Relaxed surfaces of NiAs2O4 (P42/mbc)

Miller indices refer to the conventional cell with roughly a = 8.2 Å, c = 5.6 Å. A slab's termination, or an adsorbate's site, needn't be the most stable one. Unless it was free, the lattice is the bulk crystal's, which may come from another functional.

A (110) slab (16 As, 8 Ni and 32 O atoms), relaxed in r2SCAN:
56
Lattice="5.6305 0 0 0 11.6527 0 0 0 27.226" pbc="T T F"
O 1.408 2.913 6.987
O 4.223 2.913 6.987
As 0 2.123 7.796
As 2.815 3.703 7.796
O 2.815 2.719 9.281
O 0 3.107 9.281
As 0 5.862 9.754
As 2.815 11.617 9.754
O 2.815 7.371 10.491
O 0 10.108 10.491
Ni 1.408 2.913 10.645
Ni 4.223 2.913 10.645
O 1.411 0.765 10.67
O 4.219 0.765 10.67
O 1.404 5.061 10.67
O 4.227 5.061 10.67
O 0 7.355 10.683
O 2.815 10.124 10.683
Ni 1.408 8.74 10.799
Ni 4.223 8.74 10.799
As 2.815 5.933 11.486
As 0 11.546 11.486
O 0 2.755 12.107
O 2.815 3.072 12.107
O 1.408 8.74 12.834
O 4.223 8.74 12.834
As 2.815 2.063 13.495
As 0 3.764 13.495
As 0 7.889 13.731
As 2.815 9.59 13.731
O 1.408 2.913 14.392
O 4.223 2.913 14.392
O 2.815 8.581 15.118
O 0 8.898 15.118
As 0 0.107 15.74
As 2.815 5.719 15.74
Ni 1.408 2.913 16.427
Ni 4.223 2.913 16.427
O 2.815 1.529 16.543
O 0 4.298 16.543
O 1.404 6.591 16.556
O 4.227 6.591 16.556
Ni 1.408 8.74 16.581
Ni 4.223 8.74 16.581
O 1.411 10.888 16.556
O 4.219 10.888 16.556
O 0 1.545 16.735
O 2.815 4.281 16.735
As 2.815 0.035 17.472
As 0 5.791 17.472
O 0 8.545 17.945
O 2.815 8.934 17.945
As 2.815 7.95 19.43
As 0 9.53 19.43
O 1.408 8.74 20.239
O 4.223 8.74 20.239

A (201) slab (32 As, 16 Ni and 64 O atoms), relaxed in r2SCAN:
112
Lattice="8.2397 0 0 0 13.9536 0 0 0 28.1561" pbc="T T F"
As 3.76 6.402 7.159
As 0.359 13.379 7.159
O 1.683 0.555 7.577
O 2.436 7.532 7.577
O 5.243 1.732 8.06
O 7.117 8.708 8.061
O 3.341 5.027 8.174
O 0.779 12.004 8.174
As 6.912 1.781 8.442
Ni 4.175 3.251 8.394
O 5.077 6.951 8.363
As 5.447 8.758 8.442
Ni 8.185 10.228 8.395
O 7.282 13.928 8.363
As 2.516 0.602 9.196
As 1.604 7.578 9.197
O 2.632 2.488 9.422
O 1.488 9.465 9.423
O 5.333 4.03 9.76
O 7.026 11.007 9.76
Ni 4.132 5.639 9.948
Ni 8.227 12.616 9.948
O 1.113 0.3 10.125
O 3.007 7.276 10.126
O 6.822 1.885 10.335
As 1.451 3.625 10.342
O 5.537 8.862 10.335
As 2.669 10.602 10.342
As 5.627 3.011 11.162
O 2.734 4.669 11.172
As 6.732 9.987 11.162
O 1.386 11.646 11.172
Ni 0.015 0.951 11.611
O 5.066 6.16 11.629
Ni 4.105 7.928 11.611
O 7.294 13.137 11.629
O 1.141 2.611 11.706
O 2.979 9.587 11.707
As 6.777 6.021 11.86
As 5.582 12.998 11.86
O 6.818 4.169 12.002
O 5.541 11.146 12.002
O 1.377 0.026 12.928
O 2.743 7.003 12.928
As 2.663 5.148 12.992
As 1.457 12.125 12.992
O 7.086 1.617 13.09
O 5.274 8.594 13.09
Ni 0.007 3.253 13.244
O 0.943 5.031 13.188
Ni 4.113 10.23 13.244
O 3.177 12.008 13.188
As 2.652 1.153 13.666
O 6.777 6.427 13.677
As 1.468 8.13 13.666
O 5.583 13.404 13.677
As 6.771 0.636 14.49
O 1.463 2.339 14.479
As 5.588 7.613 14.49
O 2.657 9.316 14.479
Ni 8.233 5.513 14.912
Ni 4.126 12.49 14.912
O 7.297 3.735 14.968
O 5.063 10.712 14.969
O 2.966 0.172 15.066
O 1.154 7.149 15.066
O 5.497 1.763 15.228
As 5.577 3.618 15.164
O 6.862 8.74 15.228
As 6.783 10.594 15.164
O 1.421 4.597 16.154
O 2.699 11.574 16.154
As 1.462 2.745 16.296
As 2.657 9.722 16.296
O 5.261 13.133 16.45
Ni 4.135 0.838 16.545
O 3.174 2.606 16.527
O 7.099 6.156 16.45
Ni 8.225 7.815 16.546
O 0.946 9.583 16.527
O 5.506 4.097 16.984
As 2.612 5.755 16.995
O 6.854 11.074 16.984
As 1.508 12.732 16.994
As 6.789 5.141 17.814
O 1.418 6.882 17.821
As 5.571 12.118 17.814
O 2.703 13.858 17.821
O 5.233 1.49 18.03
O 7.126 8.467 18.031
Ni 4.108 3.127 18.208
Ni 0.012 10.104 18.208
O 2.906 4.736 18.396
O 1.214 11.713 18.396
O 5.608 6.278 18.734
O 6.751 13.255 18.734
As 6.636 1.188 18.959
As 5.724 8.165 18.96
As 2.792 0.008 19.714
As 1.328 6.985 19.714
O 3.162 1.815 19.793
Ni 4.065 5.515 19.762
O 0.958 8.792 19.793
Ni 0.055 12.492 19.761
O 4.899 3.739 19.982
O 7.461 10.715 19.982
O 1.123 0.058 20.095
O 2.997 7.035 20.096
O 5.804 1.234 20.579
O 6.557 8.211 20.58
As 4.48 2.364 20.997
As 7.881 9.341 20.997

A (100) slab (16 As, 8 Ni and 32 O atoms), relaxed in r2SCAN:
56
Lattice="5.6305 0 0 0 8.2397 0 0 0 31.586" pbc="T T F"
As 0 5.389 6.902
O 1.406 6.521 6.872
O 4.225 6.521 6.872
As 2.815 6.591 7.992
O 2.815 4.887 8.516
O 0 5.081 8.661
Ni 1.409 4.221 9.684
Ni 4.222 4.221 9.684
O 0 3.011 10.466
O 2.815 3.213 10.69
As 2.815 1.508 11.004
O 1.401 5.654 11.146
O 4.23 5.654 11.146
As 0 6.884 11.127
O 1.409 1.519 12.224
O 4.221 1.519 12.224
As 0 2.737 12.177
As 2.815 5.682 12.357
O 2.815 7.389 12.625
O 0 7.179 12.835
Ni 1.406 0.055 13.736
Ni 4.224 0.055 13.736
O 0 1.179 14.626
O 2.815 0.943 14.862
As 2.815 2.656 15.139
As 0 5.579 15.25
O 1.407 6.796 15.23
O 4.223 6.796 15.23
As 0 1.459 16.338
O 1.407 2.677 16.358
O 4.223 2.677 16.358
As 2.815 6.776 16.448
O 2.815 5.063 16.725
O 0 5.299 16.961
Ni 1.406 4.175 17.851
Ni 4.224 4.175 17.851
O 0 3.059 18.753
O 2.815 3.269 18.962
As 2.815 1.562 19.23
O 1.409 5.639 19.364
O 4.221 5.639 19.364
As 0 6.856 19.41
O 1.401 1.534 20.441
O 4.23 1.534 20.441
As 0 2.764 20.46
As 2.815 5.628 20.583
O 2.815 7.333 20.897
O 0 7.131 21.121
Ni 1.409 0.101 21.904
Ni 4.222 0.101 21.904
O 0 0.962 22.926
O 2.815 0.767 23.072
As 2.815 2.471 23.596
As 0 1.269 24.685
O 1.406 2.402 24.716
O 4.225 2.402 24.716
